Relaxed point defects in Ta12MoO33 (C2)

Each is one defect in a periodic cell, named by the atoms that it adds and removes. Nearby atoms may have rearranged, and its site needn't be the most stable one. Unless it was free, the lattice is the bulk crystal's, which may come from another functional.

N in place of one O atom (Mo3NO98Ta36, charge +3, atomic moments summing to 1.5 μB), loosely relaxed in r2SCAN:
138
Lattice="0 11.4631 0 -11.1903 5.7315 -0.0007 1.3843 5.7315 14.8557" pbc="T T T"
O -3.434 1.887 0.146
O -9.696 5.713 0.089
O -3.418 5.722 0.147
O -3.437 9.552 0.147
O -9.721 9.546 0.187
O -9.719 13.374 0.189
Ta -3.415 3.769 0.698
Ta -3.418 7.655 0.699
Ta -3.431 11.443 0.671
O -5.196 3.811 1.229
O -5.199 7.639 1.228
O -5.229 11.456 1.195
O -0.176 1.887 1.439
O -0.194 9.578 1.446
O -7.157 5.723 1.523
O -0.196 5.742 1.45
O -7.208 9.528 1.457
O -7.207 13.379 1.458
Ta -7.071 11.454 1.851
Ta -6.986 7.634 2.058
Ta -6.984 15.275 2.056
O -2.595 3.805 2.331
O -2.598 7.658 2.333
O -2.658 11.463 2.336
O -8.887 7.624 2.595
O -8.893 11.461 2.578
O -8.888 15.296 2.591
O 0.114 3.827 3.418
Ta -10.539 7.655 3.439
O 0.115 7.658 3.422
Ta -10.559 11.482 3.426
O 0.093 11.474 3.422
Ta -10.54 15.309 3.436
O -6.384 11.457 3.618
O -6.343 7.765 3.743
O -6.343 15.156 3.743
O -1.497 5.74 4.006
O -1.504 9.568 4.012
O -1.503 13.376 4.009
Ta -2.022 11.472 4.246
Ta -2.001 3.825 4.262
Ta -2.002 7.657 4.262
O -3.735 7.677 4.839
O -3.734 15.26 4.838
O -3.743 11.468 4.899
O -9.956 7.636 5.179
O -9.948 11.468 5.163
O -9.956 15.305 5.178
Ta -5.703 11.464 5.331
O -5.624 5.733 5.486
Ta -5.551 7.648 5.666
Ta -5.551 15.279 5.665
O -5.501 9.634 5.772
O -5.502 13.296 5.767
O -1.192 3.828 5.993
O -1.195 7.648 5.995
O -1.186 11.472 5.981
O -7.437 7.702 6.299
O -7.447 11.467 6.296
O -7.436 15.232 6.3
Ta -9.152 11.468 6.987
Ta -9.119 15.255 7
Ta -9.119 19.145 7.002
O -9.66 9.57 7.132
O -9.66 13.368 7.129
O -9.644 17.201 7.135
O -4.88 7.55 7.442
O -4.881 15.374 7.442
O -0.106 5.737 7.705
O -0.07 9.546 7.695
Ta -0.478 11.469 7.739
O -0.069 13.392 7.695
Ta -0.636 3.83 7.826
Ta -0.636 7.645 7.825
O -5.831 11.466 8.403
O -2.323 7.678 8.543
O -2.24 11.464 8.456
O -2.323 15.256 8.542
O -8.61 11.471 8.864
O -8.588 15.287 8.85
O -8.587 19.116 8.85
Ta -4.199 7.634 9.203
O -4.212 9.621 9.244
O -4.209 13.307 9.247
Ta -4.199 15.294 9.203
Ta -3.816 11.463 9.415
O -4.145 17.195 9.429
N -6.219 11.47 9.583
O 0.174 7.641 9.672
O 0.143 11.472 9.666
O 0.17 15.299 9.675
O -6.05 7.677 10.007
O -6.051 15.261 10.008
Ta -7.78 15.302 10.575
Ta -7.779 19.107 10.576
Ta -8.021 11.472 10.669
O -8.295 17.204 10.833
O -8.327 9.547 10.858
O -8.329 13.397 10.862
O -3.453 7.744 11.131
O -3.451 15.174 11.13
O -3.416 11.458 11.231
Ta 0.703 7.711 11.422
O -9.908 11.473 11.43
Ta 0.74 11.482 11.399
O -9.93 15.308 11.422
Ta 0.702 15.251 11.426
O -9.928 19.106 11.425
O -0.933 7.652 12.261
O -0.913 11.461 12.26
O -0.933 15.268 12.266
O -7.003 11.462 12.387
O -7.213 15.27 12.517
O -7.21 19.122 12.517
Ta -2.839 7.636 12.822
Ta -2.842 15.272 12.824
Ta -2.727 11.454 12.991
O -2.647 17.185 13.324
O -2.604 9.536 13.4
O -9.628 13.379 13.387
O -2.605 13.372 13.399
O -9.614 17.197 13.388
O -9.615 21.024 13.386
O -4.624 15.272 13.634
O -4.62 19.101 13.635
O -4.561 11.456 13.675
Ta -6.359 11.443 14.147
Ta -6.41 15.225 14.16
Ta -6.406 19.123 14.159
O -0.091 9.548 14.664
O -6.379 13.34 14.689
O -0.089 13.376 14.667
O -6.385 17.184 14.708
O -0.104 17.187 14.656
O -6.372 21.024 14.69
Mo 1.383 6.663 14.835
Mo 1.381 10.504 14.849
Mo 1.382 14.332 14.853

N in place of one O atom (Mo3NO98Ta36, atomic moments summing to 0.7 μB), loosely relaxed in r2SCAN:
138
Lattice="0 11.4631 0 -11.1903 5.7315 -0.0007 1.3843 5.7315 14.8557" pbc="T T T"
Mo -11.185 14.341 0.002
O -3.422 1.898 0.131
O -3.416 5.72 0.123
O -3.428 9.541 0.132
O -9.717 5.715 0.178
O -9.716 9.542 0.21
O -9.72 13.38 0.202
Ta -3.429 3.802 0.655
Ta -3.429 7.62 0.654
Ta -3.434 11.443 0.659
O -5.209 3.816 1.184
O -5.208 7.629 1.188
O -5.198 11.457 1.22
O -0.211 5.744 1.438
O -0.213 1.861 1.479
O -7.2 5.724 1.504
O -7.168 9.549 1.485
O -0.201 9.589 1.463
O -7.174 13.361 1.486
Ta -6.993 7.636 2.03
Ta -7.011 11.456 2.034
Ta -6.993 15.276 2.03
O -2.643 3.832 2.313
O -2.637 7.634 2.31
O -2.592 11.464 2.299
O -8.886 7.709 2.581
O -8.913 11.458 2.583
O -8.886 15.216 2.583
O 0.057 3.861 3.403
O 0.064 7.624 3.409
Ta -10.531 7.713 3.432
Ta -10.565 11.48 3.439
Ta -10.534 15.251 3.433
N 0.129 11.479 3.454
O -6.361 7.636 3.708
O -6.386 11.463 3.715
O -6.358 15.287 3.707
O -1.533 5.741 4.003
O -1.541 9.544 4.002
O -1.547 13.401 4.008
Ta -2.044 3.833 4.247
Ta -2.043 7.649 4.246
Ta -2.015 11.474 4.241
O -3.762 7.638 4.847
O -3.758 11.467 4.83
O -3.761 15.305 4.854
O -9.986 7.63 5.179
O -9.978 11.466 5.177
O -9.99 15.319 5.179
O -5.673 5.735 5.482
O -5.659 9.555 5.469
O -5.656 13.378 5.468
Ta -5.58 11.466 5.638
Ta -5.605 7.645 5.654
Ta -5.607 15.287 5.654
O -1.213 3.836 5.982
O -1.218 7.644 5.983
O -1.199 11.468 5.972
O -7.487 7.654 6.324
O -7.475 11.47 6.323
O -7.489 15.28 6.32
Ta -9.157 11.469 7.021
Ta -9.165 15.29 7.047
Ta -9.165 19.112 7.045
O -9.687 9.557 7.132
O -9.689 13.383 7.127
O -9.694 17.201 7.138
O -4.908 7.646 7.425
O -4.906 11.464 7.42
O -4.915 15.281 7.428
O -0.126 5.738 7.709
O -0.128 9.557 7.708
O -0.129 13.381 7.707
Ta -0.653 3.831 7.809
Ta -0.653 7.645 7.81
Ta -0.649 11.469 7.817
O -2.336 7.641 8.527
O -2.339 11.467 8.51
O -2.338 15.292 8.523
O -8.608 11.473 8.864
O -8.602 15.297 8.872
O -8.605 19.105 8.872
Ta -4.213 7.643 9.194
Ta -4.217 11.463 9.189
Ta -4.214 15.284 9.194
O -4.177 9.553 9.382
O -4.177 13.373 9.383
O -4.187 17.195 9.381
O 0.169 7.65 9.663
O 0.163 11.47 9.664
O 0.165 15.293 9.663
O -6.065 7.651 10.01
O -6.066 11.468 10
O -6.064 15.285 10.015
Ta -7.786 11.471 10.594
Ta -7.78 15.292 10.612
Ta -7.78 19.114 10.611
O -8.291 9.561 10.845
O -8.291 13.382 10.848
O -8.289 17.203 10.851
O -3.432 7.634 11.13
O -3.426 11.458 11.124
O -3.429 15.283 11.129
Ta 0.746 7.659 11.398
O -9.907 11.474 11.433
Ta 0.747 11.481 11.404
O -9.911 15.294 11.428
Ta 0.745 15.302 11.399
O -9.912 19.116 11.429
O -0.897 7.634 12.255
O -0.894 11.46 12.259
O -0.896 15.285 12.259
O -7.179 11.465 12.529
O -7.194 15.286 12.542
O -7.19 19.107 12.54
Ta -2.801 7.632 12.809
Ta -2.802 11.454 12.806
Ta -2.802 15.275 12.81
O -2.614 9.542 13.338
O -2.613 13.365 13.338
O -9.597 13.383 13.402
O -9.594 17.193 13.391
O -2.617 17.185 13.351
O -9.589 21.017 13.393
O -4.593 11.456 13.636
O -4.6 15.277 13.632
O -4.598 19.094 13.633
Ta -6.37 11.444 14.179
Ta -6.371 15.265 14.19
Ta -6.369 19.087 14.188
O -0.082 17.179 14.628
O -0.079 9.533 14.663
O -6.378 13.361 14.707
O -0.078 13.385 14.656
O -6.382 17.184 14.71
O -6.373 21.006 14.706
Mo -9.805 12.4 14.842
Mo -9.802 16.23 14.849

N in place of one O atom (Mo3NO98Ta36, charge +2, atomic moments summing to 0.7 μB), loosely relaxed in r2SCAN:
138
Lattice="0 11.4631 0 -11.1903 5.7315 -0.0007 1.3843 5.7315 14.8557" pbc="T T T"
Mo -0.004 8.568 0.004
Mo -11.182 10.497 0.019
O -3.432 1.902 0.137
O -3.435 5.724 0.141
O -3.419 9.534 0.115
O -9.742 5.707 0.2
O -9.732 9.522 0.211
O -9.714 13.365 0.224
Ta -3.508 11.44 0.574
Ta -3.434 3.813 0.666
Ta -3.421 7.622 0.663
O -5.248 11.432 1.143
O -5.204 3.82 1.221
O -5.215 7.636 1.181
O -0.195 1.961 1.466
O -7.21 5.725 1.504
O -0.208 5.681 1.503
O -7.223 9.529 1.527
O -0.243 9.519 1.459
O -7.18 13.358 1.507
Ta -6.973 7.627 2.035
Ta -7 15.274 2.04
Ta -7.023 11.446 2.053
O -2.597 3.861 2.301
O -2.643 7.693 2.336
O -2.739 11.426 2.316
O -8.9 11.479 2.635
O -8.913 15.269 2.575
O -8.874 7.613 2.839
Ta -10.64 7.653 3.311
O 0.038 11.449 3.258
O 0.093 7.67 3.431
Ta -10.544 15.301 3.435
O 0.173 3.806 3.543
Ta -10.556 11.509 3.479
O -6.293 7.632 3.688
O -6.279 11.452 3.688
O -6.392 15.293 3.725
O -1.605 13.404 3.886
O -1.514 5.746 4.011
O -1.51 9.599 4.121
Ta -2.049 11.491 4.062
Ta -2.049 3.85 4.259
Ta -2.057 7.657 4.268
O -3.76 15.351 4.831
O -3.755 7.624 4.908
O -3.577 11.47 5.035
O -9.984 11.512 5.207
O -9.955 15.385 5.175
O -5.563 13.371 5.421
N -10.68 18.557 5.392
O -5.671 5.737 5.506
O -5.604 9.562 5.456
Ta -5.649 7.647 5.656
Ta -5.572 11.471 5.657
Ta -5.603 15.284 5.654
O -0.492 12.024 5.764
O -1.224 3.748 5.992
O -1.182 7.626 5.964
O -7.631 7.663 6.116
O -7.462 11.489 6.289
O -7.468 15.233 6.333
O -9.697 9.54 7.035
Ta -9.137 11.469 7.034
Ta -9.15 15.271 7.034
O -9.688 13.376 7.144
Ta -9.172 19.109 7.112
O -9.616 17.18 7.298
O -4.967 11.477 7.449
O -4.902 15.264 7.419
O -5.062 7.665 7.464
O -0.174 9.591 7.606
O -0.114 5.739 7.706
Ta -0.657 3.844 7.835
Ta -0.66 7.642 7.798
O -0.076 13.404 7.879
Ta -0.536 11.483 7.99
O -2.336 11.487 8.277
O -2.363 7.621 8.463
O -2.332 15.327 8.54
O -8.572 11.43 8.858
O -8.616 15.246 8.883
O -8.515 19.146 8.856
Ta -4.226 7.651 9.18
Ta -4.189 11.473 9.173
Ta -4.222 15.291 9.191
O -4.1 9.565 9.345
O -4.106 13.375 9.368
O -4.182 17.205 9.36
O 0.148 7.706 9.646
O 0.198 15.337 9.664
O 0.087 11.408 9.756
O -6.022 11.472 10.029
O -6.062 15.272 10.002
O -6.036 7.682 10.073
Ta -7.752 11.471 10.607
Ta -7.78 15.285 10.6
Ta -7.752 19.122 10.656
O -8.288 13.369 10.844
O -8.289 17.206 10.835
O -8.28 9.561 10.867
O -3.428 7.651 11.114
O -3.329 11.457 11.083
O -3.455 15.286 11.128
Ta 0.74 7.657 11.38
O -9.909 11.484 11.419
Ta 0.75 15.316 11.407
O -9.917 19.108 11.408
Ta 0.785 11.478 11.527
O -9.898 15.292 11.465
O -0.906 15.291 12.242
O -0.894 7.624 12.255
O -0.863 11.463 12.336
O -7.199 11.46 12.548
O -7.188 15.278 12.543
O -7.206 19.09 12.568
Ta -2.806 7.652 12.791
Ta -2.804 11.457 12.8
Ta -2.807 15.259 12.795
O -2.616 9.547 13.343
O -2.612 13.36 13.336
O -9.595 13.342 13.391
O -9.552 17.218 13.418
O -2.619 17.186 13.351
O -9.618 21.005 13.403
O -4.602 11.465 13.601
O -4.599 19.083 13.631
O -4.595 15.261 13.652
Ta -6.367 11.439 14.186
Ta -6.369 15.258 14.187
Ta -6.364 19.077 14.21
O -0.069 9.545 14.643
O -0.086 13.324 14.672
O -6.407 13.353 14.741
O -6.391 17.17 14.729
O -0.088 17.197 14.7
O -6.366 21.003 14.714
Mo -9.805 12.406 14.845

One interstitial Cu atom (CuMo3O99Ta36, charge +3), loosely relaxed in r2SCAN:
139
Lattice="0 11.4631 0 -11.1903 5.7315 -0.0007 1.3843 5.7315 14.8557" pbc="T T T"
O -3.427 1.896 0.114
O -3.424 5.712 0.131
O -3.42 9.532 0.125
O -9.69 5.725 0.179
O -9.686 9.54 0.184
O -9.687 13.366 0.182
Ta -3.403 3.807 0.671
Ta -3.402 7.601 0.679
Ta -3.402 11.437 0.69
O -5.191 3.806 1.223
O -5.19 7.633 1.224
O -5.184 11.451 1.226
O -0.174 1.916 1.449
O -0.181 5.721 1.447
O -0.174 9.55 1.45
O -7.181 5.713 1.469
O -7.154 9.54 1.527
O -7.166 13.361 1.496
Ta -7.006 7.621 1.967
Ta -6.977 11.458 2.046
Ta -7.009 15.272 1.959
O -2.606 3.812 2.316
O -2.609 7.633 2.326
O -2.599 11.459 2.332
O -8.871 7.643 2.597
O -8.876 11.455 2.598
O -8.872 15.27 2.597
O 0.102 3.828 3.436
O 0.105 7.647 3.428
Ta -10.538 7.657 3.437
Ta -10.534 11.477 3.435
O 0.116 11.47 3.426
Ta -10.539 15.298 3.437
O -6.349 7.485 3.704
O -6.338 11.527 3.743
O -6.351 15.332 3.705
O -1.504 5.735 4.012
O -1.5 9.555 4.012
O -1.498 13.38 4.013
Ta -2.004 3.827 4.254
Ta -2.001 7.647 4.259
Ta -2.001 11.469 4.268
O -3.751 7.628 4.834
O -3.761 15.303 4.809
O -3.738 11.475 4.851
O -9.947 7.646 5.174
O -9.958 11.465 5.178
O -9.952 15.282 5.175
Ta -5.64 7.733 5.484
O -5.604 9.556 5.452
Ta -5.637 15.194 5.488
O -5.523 5.729 5.748
Ta -5.577 11.462 5.655
O -5.532 13.374 5.659
O -1.256 3.825 6.015
O -1.231 7.642 6.008
O -1.194 11.464 5.999
O -7.442 7.657 6.291
O -7.446 11.467 6.308
O -7.447 15.28 6.279
Ta -9.148 11.467 7.016
Ta -9.146 15.285 7.016
Ta -9.146 19.109 7.016
O -9.683 9.556 7.137
O -9.677 13.375 7.14
O -9.653 17.197 7.137
Cu -4.869 5.749 7.422
O -4.879 7.567 7.423
O -4.88 11.334 7.419
O -4.872 15.411 7.419
O -0.118 5.734 7.709
O -0.09 9.558 7.707
O -0.089 13.375 7.702
Ta -0.618 3.821 7.829
Ta -0.622 7.649 7.831
Ta -0.623 11.467 7.832
O -2.326 11.476 8.538
O -2.323 7.67 8.559
O -2.312 15.257 8.584
O -8.577 11.462 8.847
O -8.526 15.285 8.835
O -8.537 19.11 8.838
O -4.22 17.191 9.097
Ta -4.197 11.469 9.183
O -4.27 13.376 9.189
Ta -4.129 7.738 9.366
O -4.175 9.559 9.396
Ta -4.124 15.194 9.359
O 0.186 7.645 9.669
O 0.189 11.468 9.667
O 0.194 15.284 9.667
O -6.016 7.617 10.009
O -6.033 11.468 9.994
O -6.011 15.326 10.022
Ta -7.768 11.47 10.579
Ta -7.761 15.294 10.588
Ta -7.766 19.109 10.588
O -8.264 9.555 10.837
O -8.265 13.382 10.832
O -8.266 17.199 10.834
O -3.418 7.485 11.142
O -3.427 11.523 11.099
O -3.429 15.316 11.148
Ta 0.773 7.659 11.408
O -9.88 11.47 11.42
Ta 0.767 11.478 11.411
O -9.873 15.292 11.414
Ta 0.773 15.299 11.408
O -9.871 19.111 11.416
O -0.896 7.645 12.244
O -0.89 11.457 12.249
O -0.898 15.275 12.24
O -7.168 11.463 12.515
O -7.149 15.277 12.525
O -7.157 19.095 12.52
Ta -2.792 11.453 12.797
Ta -2.759 7.617 12.88
Ta -2.757 15.266 12.89
O -2.615 9.54 13.32
O -2.599 13.359 13.35
O -9.594 13.374 13.394
O -9.587 17.191 13.398
O -2.584 17.175 13.376
O -9.598 21.012 13.397
O -4.583 11.456 13.618
O -4.571 15.274 13.635
O -4.576 19.094 13.62
Ta -6.365 11.44 14.156
Ta -6.363 15.272 14.175
Ta -6.364 19.068 14.168
O -0.081 9.541 14.653
O -6.338 13.361 14.73
O -0.078 13.362 14.666
O -6.343 17.177 14.719
O -0.075 17.189 14.669
O -6.341 20.997 14.719
Mo -9.787 16.216 14.848
Mo -9.786 12.406 14.851
Mo -9.787 20.042 14.851

One interstitial Cu atom (CuMo3O99Ta36, charge -1), loosely relaxed in r2SCAN:
139
Lattice="0 11.4631 0 -11.1903 5.7315 -0.0007 1.3843 5.7315 14.8557" pbc="T T T"
O -3.433 5.725 0.129
O -9.723 6.126 0.124
O -3.328 9.565 0.121
O -9.533 9.273 0.205
O -9.757 13.351 0.206
O -3.654 13.375 0.173
Ta -3.402 7.628 0.639
Ta -3.446 3.796 0.668
Ta -3.305 11.476 0.652
O -5.254 3.908 1.219
O -5.158 7.65 1.231
O -5.14 11.424 1.227
O -0.152 5.34 1.428
O -0.247 9.633 1.4
O -7.238 5.745 1.514
O -7.132 9.552 1.509
O -7.168 13.381 1.481
O -0.218 2.198 1.645
Ta -6.966 7.645 2.025
Ta -6.9 11.465 1.995
Ta -6.999 15.292 2.019
O -2.654 3.802 2.332
O -2.605 7.65 2.299
O -2.585 11.487 2.34
O -8.871 11.454 2.51
O -8.951 15.292 2.502
O -8.86 7.685 2.641
O 0.038 7.64 3.235
Ta -10.553 11.452 3.243
Ta -10.597 15.331 3.324
O 0.124 11.487 3.433
Ta -10.522 7.69 3.452
O 0.165 3.849 3.645
O -6.325 7.63 3.71
O -6.387 11.495 3.724
O -6.444 15.269 3.734
O -1.524 5.734 3.977
O -1.503 9.565 3.993
O -1.508 13.391 4.06
Ta -2.006 7.64 4.224
Ta -2.026 3.833 4.255
Ta -1.998 11.484 4.296
O -3.764 15.289 4.83
O -3.714 7.637 4.867
O -3.737 11.486 4.854
Cu -9.324 13.406 4.982
O -9.871 11.58 5.076
O -9.91 15.227 5.099
O -9.964 7.582 5.225
O -5.623 9.556 5.445
O -5.639 5.736 5.471
O -5.663 13.377 5.488
Ta -5.58 7.647 5.643
Ta -5.585 11.463 5.647
Ta -5.594 15.29 5.65
O -1.113 7.649 5.924
O -1.288 3.842 6.024
O -1.2 11.443 6.02
O -7.457 7.659 6.339
O -7.482 15.303 6.319
O -7.462 11.435 6.351
Ta -9.161 11.426 7.044
Ta -9.156 19.109 7.017
O -9.705 9.548 7.088
Ta -9.148 15.33 7.094
O -9.69 17.202 7.148
O -9.645 13.382 7.182
O -4.919 7.655 7.427
O -4.897 11.452 7.422
O -4.901 15.289 7.422
O -0.118 5.729 7.649
O -0.103 9.554 7.709
O -0.138 13.384 7.706
Ta -0.661 3.823 7.829
Ta -0.658 7.645 7.812
Ta -0.633 11.475 7.898
O -2.363 7.657 8.464
O -2.344 11.459 8.546
O -2.333 15.291 8.568
O -8.531 15.338 8.848
O -8.619 11.415 8.856
O -8.635 19.113 8.881
Ta -4.233 7.646 9.205
Ta -4.223 11.464 9.206
Ta -4.221 15.288 9.207
O -4.184 9.554 9.392
O -4.194 13.376 9.371
O -4.177 17.2 9.367
O 0.14 7.571 9.607
O 0.156 11.508 9.697
O 0.189 15.29 9.66
O -6.084 7.64 10.004
O -6.086 11.463 9.985
O -6.065 15.306 10.005
Ta -7.795 11.475 10.612
Ta -7.776 15.299 10.643
Ta -7.806 19.102 10.608
O -8.284 13.385 10.774
O -8.297 9.557 10.856
O -8.282 17.2 10.876
O -3.46 7.627 11.126
O -3.479 11.479 11.141
O -3.436 15.283 11.134
O -9.953 15.291 11.197
Ta 0.715 7.676 11.379
O -9.915 11.483 11.419
Ta 0.757 15.308 11.408
Ta 0.722 11.463 11.503
O -9.917 19.102 11.489
O -0.942 7.681 12.201
O -0.954 11.455 12.258
O -0.883 15.289 12.253
O -7.203 11.488 12.518
O -7.132 15.264 12.523
O -7.233 19.11 12.547
Ta -2.835 7.641 12.819
Ta -2.893 11.458 12.845
Ta -2.797 15.295 12.818
O -9.586 13.658 13.189
O -2.678 9.548 13.338
O -2.568 17.207 13.33
O -2.63 13.38 13.357
O -9.667 16.802 13.37
O -9.588 21.05 13.398
O -4.655 11.436 13.643
O -4.657 19.107 13.592
O -4.537 15.361 13.663
Ta -6.476 11.476 14.217
Ta -6.34 15.262 14.198
Ta -6.41 19.091 14.192
O -0.279 9.285 14.624
O -0.054 13.333 14.63
O -6.154 13.377 14.686
O -6.37 17.191 14.712
O -0.077 17.599 14.717
O -6.459 21.026 14.717
Mo -9.801 12.939 14.845
Mo 1.376 14.337 14.834
Mo -9.806 15.718 14.821

One interstitial Cu atom (CuMo3O99Ta36, charge +2, atomic moments summing to 1 μB), loosely relaxed in r2SCAN:
139
Lattice="0 11.4631 0 -11.1903 5.7315 -0.0007 1.3843 5.7315 14.8557" pbc="T T T"
O -3.419 1.897 0.124
O -3.417 5.715 0.132
O -3.417 9.536 0.128
O -9.694 5.724 0.185
O -9.691 9.542 0.192
O -9.692 13.364 0.187
Ta -3.405 3.803 0.665
Ta -3.405 7.611 0.669
Ta -3.405 11.439 0.68
O -5.19 3.81 1.215
O -5.189 7.631 1.216
O -5.185 11.453 1.218
O -0.185 5.727 1.45
O -0.18 1.913 1.452
O -7.178 5.716 1.477
O -7.159 9.539 1.514
O -0.179 9.55 1.451
O -7.167 13.365 1.498
Ta -6.995 7.622 1.992
Ta -6.979 11.456 2.038
Ta -6.995 15.275 1.989
O -2.607 3.814 2.316
O -2.608 7.638 2.321
O -2.601 11.459 2.328
O -8.877 7.64 2.591
O -8.883 11.455 2.591
O -8.875 15.275 2.594
O 0.111 3.827 3.43
O 0.113 7.648 3.426
Ta -10.533 7.656 3.437
Ta -10.532 11.477 3.436
O 0.122 11.469 3.424
Ta -10.533 15.299 3.437
O -6.352 7.534 3.708
O -6.35 11.501 3.727
O -6.349 15.33 3.71
O -1.502 5.735 4.007
O -1.495 9.556 4.009
O -1.496 13.378 4.009
Ta -2.002 3.825 4.248
Ta -2 7.647 4.25
Ta -2.001 11.467 4.259
O -3.737 7.64 4.845
O -3.742 15.292 4.831
O -3.727 11.463 4.861
O -9.944 7.645 5.176
O -9.951 11.464 5.179
O -9.948 15.283 5.177
O -5.625 9.563 5.388
Ta -5.619 7.721 5.537
O -5.583 13.356 5.506
Ta -5.617 15.204 5.539
O -5.557 5.733 5.634
Ta -5.578 11.453 5.653
O -1.224 3.826 6
O -1.212 7.641 5.997
O -1.185 11.464 5.991
O -7.442 7.66 6.31
O -7.443 11.458 6.324
O -7.446 15.271 6.299
Ta -9.147 11.463 7.022
Ta -9.145 15.283 7.022
Ta -9.146 19.108 7.022
O -9.677 9.554 7.14
O -9.673 13.374 7.142
O -9.657 17.196 7.138
Cu -4.876 5.747 7.421
O -4.882 7.67 7.422
O -4.883 11.381 7.422
O -4.883 15.3 7.422
O -0.113 5.733 7.708
O -0.092 9.554 7.705
O -0.094 13.374 7.704
Ta -0.623 3.82 7.824
Ta -0.622 7.646 7.824
Ta -0.621 11.464 7.824
O -2.325 7.662 8.537
O -2.325 11.46 8.522
O -2.322 15.266 8.547
O -8.545 15.288 8.846
O -8.555 19.105 8.848
O -8.585 11.465 8.855
Ta -4.189 11.452 9.193
O -4.206 17.195 9.21
Ta -4.149 7.72 9.309
O -4.191 13.355 9.34
Ta -4.15 15.203 9.307
O -4.145 9.562 9.458
O 0.178 7.647 9.669
O 0.185 11.466 9.667
O 0.182 15.284 9.668
O -6.031 7.638 9.999
O -6.041 11.462 9.985
O -6.026 15.296 10.012
Ta -7.767 11.467 10.587
Ta -7.766 15.289 10.598
Ta -7.767 19.11 10.596
O -8.271 9.556 10.837
O -8.27 13.379 10.836
O -8.265 17.199 10.838
O -3.415 7.532 11.138
O -3.417 11.499 11.118
O -3.42 15.328 11.136
Ta 0.767 7.655 11.409
O -9.889 11.469 11.422
Ta 0.766 11.477 11.41
O -9.878 15.29 11.417
Ta 0.767 15.298 11.408
O -9.879 19.111 11.42
O -0.89 7.639 12.253
O -0.884 11.454 12.255
O -0.892 15.275 12.251
O -7.166 11.46 12.518
O -7.158 15.278 12.529
O -7.158 19.102 12.524
Ta -2.788 11.455 12.808
Ta -2.772 7.621 12.854
Ta -2.772 15.275 12.857
O -2.608 9.538 13.332
O -2.6 13.364 13.348
O -9.587 13.375 13.394
O -9.581 17.19 13.396
O -2.589 17.179 13.369
O -9.588 21.013 13.395
O -4.581 11.453 13.627
O -4.576 15.273 13.631
O -4.577 19.093 13.63
Ta -6.362 11.44 14.166
Ta -6.362 15.267 14.181
Ta -6.361 19.075 14.176
O -0.076 9.543 14.653
O -6.346 13.36 14.721
O -0.074 13.364 14.659
O -6.349 17.179 14.714
O -0.072 17.187 14.662
O -6.348 20.999 14.718
Mo -9.786 12.407 14.851
Mo -9.786 16.222 14.851
Mo -9.786 20.046 14.851
